Relaxed point defects in ZnSiAl2In4P8 (P2)

Each is one defect in a periodic cell, named by the atoms that it adds and removes. Nearby atoms may have rearranged, and its site needn't be the most stable one. Unless it was free, the lattice is the bulk crystal's, which may come from another functional.

In in place of one P atom (Al8In17P31Si4Zn4, charge -1, atomic moments summing to 0.5 μB), loosely relaxed in r2SCAN+rVV10:
64
Lattice="-11.3085 0 -0.0153 -5.6542 -11.2055 -0.0077 -5.6586 0 11.2627" pbc="T T T"
Si -8.518 -8.402 0.007
In -2.886 -2.826 0.007
In -8.438 -2.742 0.014
In -15.539 -9.883 1.124
P -9.845 -9.761 1.204
P -12.846 -7.029 1.296
P -7.341 -7.007 1.346
P -12.643 -1.455 1.439
P -6.792 -1.445 1.417
P -4.248 -4.316 1.58
P -9.898 -4.176 1.563
In -8.499 -11.201 2.845
In -11.328 -8.452 2.795
In -5.798 -8.479 2.825
Al -14.109 -5.684 2.79
Al -8.518 -5.596 2.815
Al -11.312 -2.788 2.832
Al -5.604 -2.838 2.821
In -8.415 -0.137 2.851
P -12.724 -4.248 4.048
P -7.055 -4.234 4.058
P -15.35 -7.099 4.243
P -4.414 -1.399 4.235
P -9.723 -7.061 4.272
P -10.06 -1.435 4.257
P -12.736 -9.783 4.43
P -7.192 -9.75 4.499
Zn -16.97 -11.199 5.597
Si -14.11 -8.44 5.597
In -16.935 -5.629 5.574
In -11.314 -5.605 5.627
In -14.124 -2.768 5.622
In -8.468 -2.777 5.64
Zn -11.286 -11.189 5.652
Si -8.528 -8.415 5.68
P -15.476 -9.767 6.778
P -9.863 -9.751 6.892
P -12.905 -7.069 6.979
P -7.249 -7.036 6.971
P -12.555 -1.38 7.043
P -6.887 -1.383 7.054
P -15.551 -4.25 7.173
P -9.909 -4.214 7.18
In -16.916 -8.433 8.362
Al -14.12 -5.623 8.429
Al -8.469 -5.574 8.397
Al -16.947 -2.797 8.413
Al -11.309 -2.782 8.436
In -8.503 -0.017 8.425
In -19.758 -11.186 8.452
In -11.305 -8.421 8.479
P -12.709 -4.223 9.681
P -7.055 -4.204 9.683
P -9.676 -6.975 9.828
P -15.697 -1.403 9.817
P -10.068 -1.389 9.841
P -15.366 -7.043 9.872
P -18.339 -9.72 9.972
P -12.823 -9.737 10.04
Si -19.713 -8.344 11.12
Zn -5.923 -0.213 11.118
Zn -16.963 -11.185 11.243
In -16.931 -5.557 11.242
In -11.328 -5.646 11.252

In in place of one Zn atom (Al8In17P32Si4Zn3, charge +1), loosely relaxed in r2SCAN+rVV10:
64
Lattice="-11.3085 0 -0.0153 -5.6542 -11.2055 -0.0077 -5.6586 0 11.2627" pbc="T T T"
Zn -11.308 -11.191 -0.012
Si -8.514 -8.403 0.006
In -8.426 -2.807 0.007
In -0.012 -0.01 0.003
P -9.846 -9.765 1.195
P -15.419 -9.707 1.27
P -12.893 -7.051 1.332
P -7.251 -7.067 1.344
P -6.879 -1.39 1.407
P -12.65 -1.481 1.475
P -4.26 -4.253 1.567
P -9.89 -4.235 1.551
In -16.981 -8.424 2.832
In -11.312 -8.448 2.806
Al -14.133 -5.635 2.791
Al -8.482 -5.637 2.806
Al -11.286 -2.825 2.827
Al -5.652 -2.798 2.813
In -8.434 -0.055 2.855
In -2.872 0.001 2.854
P -12.721 -4.239 4.045
P -7.066 -4.234 4.045
P -10.07 -1.389 4.202
P -4.434 -1.395 4.228
P -15.356 -7.056 4.261
P -9.707 -7.063 4.267
P -18.435 -9.772 4.41
P -12.762 -9.761 4.429
Zn -16.959 -11.198 5.604
Zn -11.308 -11.195 5.635
Si -14.138 -8.429 5.621
Si -8.482 -8.426 5.627
In -11.311 -5.6 5.616
In -5.658 -5.602 5.62
In -14.137 -2.766 5.611
In -8.482 -2.776 5.617
P -15.508 -9.758 6.811
P -9.833 -9.767 6.831
P -12.911 -7.053 6.965
P -7.253 -7.061 6.976
P -12.537 -1.396 7.016
P -6.901 -1.388 7.04
P -15.557 -4.24 7.173
P -9.898 -4.237 7.188
In -16.964 -8.445 8.427
In -11.291 -8.418 8.401
Al -14.142 -5.632 8.426
Al -8.482 -5.634 8.43
Al -11.311 -2.798 8.427
Al -5.674 -2.817 8.413
In -8.527 -0.053 8.403
In -14.09 0.001 8.404
P -12.704 -4.25 9.667
P -7.073 -4.227 9.68
P -15.634 -1.467 9.762
P -10.093 -1.386 9.838
P -9.705 -7.065 9.898
P -15.377 -7.045 9.894
P -18.423 -9.766 10.04
P -12.856 -9.696 9.962
Si -19.766 -8.409 11.232
In -16.971 -5.584 11.241
In -11.314 -5.619 11.25
In -8.541 -2.809 11.226

In in place of one Si atom (Al8In17P32Si3Zn4, charge -1), relaxed in r2SCAN+rVV10:
64
Lattice="-11.3085 0 -0.0153 -5.6542 -11.2055 -0.0077 -5.6586 0 11.2627" pbc="T T T"
In -14.151 -8.45 -0.019
Si -8.484 -8.431 -0.011
In -11.267 -5.581 0
Zn -0.072 -0.036 0.022
P -9.832 -9.768 1.195
P -15.649 -9.908 1.319
P -7.258 -7.063 1.343
P -12.599 -1.454 1.396
P -6.877 -1.367 1.406
P -12.78 -6.944 1.46
P -4.266 -4.268 1.564
P -9.859 -4.192 1.552
In -17.011 -8.482 2.827
In -11.272 -8.431 2.817
Al -14.112 -5.609 2.82
Al -8.476 -5.625 2.8
Al -11.303 -2.793 2.805
Al -5.651 -2.793 2.794
In -8.49 -0.035 2.827
In -2.827 -0.034 2.815
P -7.052 -4.23 4.045
P -12.724 -4.203 4.063
P -15.373 -7.069 4.234
P -10.067 -1.402 4.215
P -4.429 -1.387 4.209
P -9.685 -7.055 4.286
P -18.464 -9.776 4.441
P -12.762 -9.757 4.395
Zn -16.959 -11.202 5.612
Zn -11.31 -11.184 5.619
Si -14.135 -8.426 5.585
In -11.315 -5.597 5.611
In -5.66 -5.619 5.619
In -14.148 -2.761 5.609
In -8.477 -2.76 5.606
Si -8.493 -8.43 5.659
P -15.464 -9.771 6.79
P -9.855 -9.761 6.85
P -12.935 -7.055 6.944
P -7.245 -7.071 6.993
P -12.555 -1.41 7.008
P -6.89 -1.392 7.031
P -15.569 -4.233 7.172
P -9.895 -4.209 7.151
In -16.929 -8.48 8.399
In -11.354 -8.431 8.415
Al -14.148 -5.622 8.422
Al -8.507 -5.61 8.399
Al -11.313 -2.799 8.416
Al -5.661 -2.794 8.445
In -14.117 -0.042 8.415
In -8.482 -0.037 8.441
P -7.048 -4.265 9.671
P -12.764 -4.184 9.666
P -9.843 -6.936 9.764
P -10.034 -1.45 9.83
P -15.754 -1.361 9.819
P -18.288 -9.901 9.914
P -15.358 -7.063 9.884
P -12.79 -9.767 10.041
In -11.365 -5.577 11.223
In -8.489 -2.849 11.248
In -14.144 -2.698 11.24
Zn -11.248 -0.035 11.228
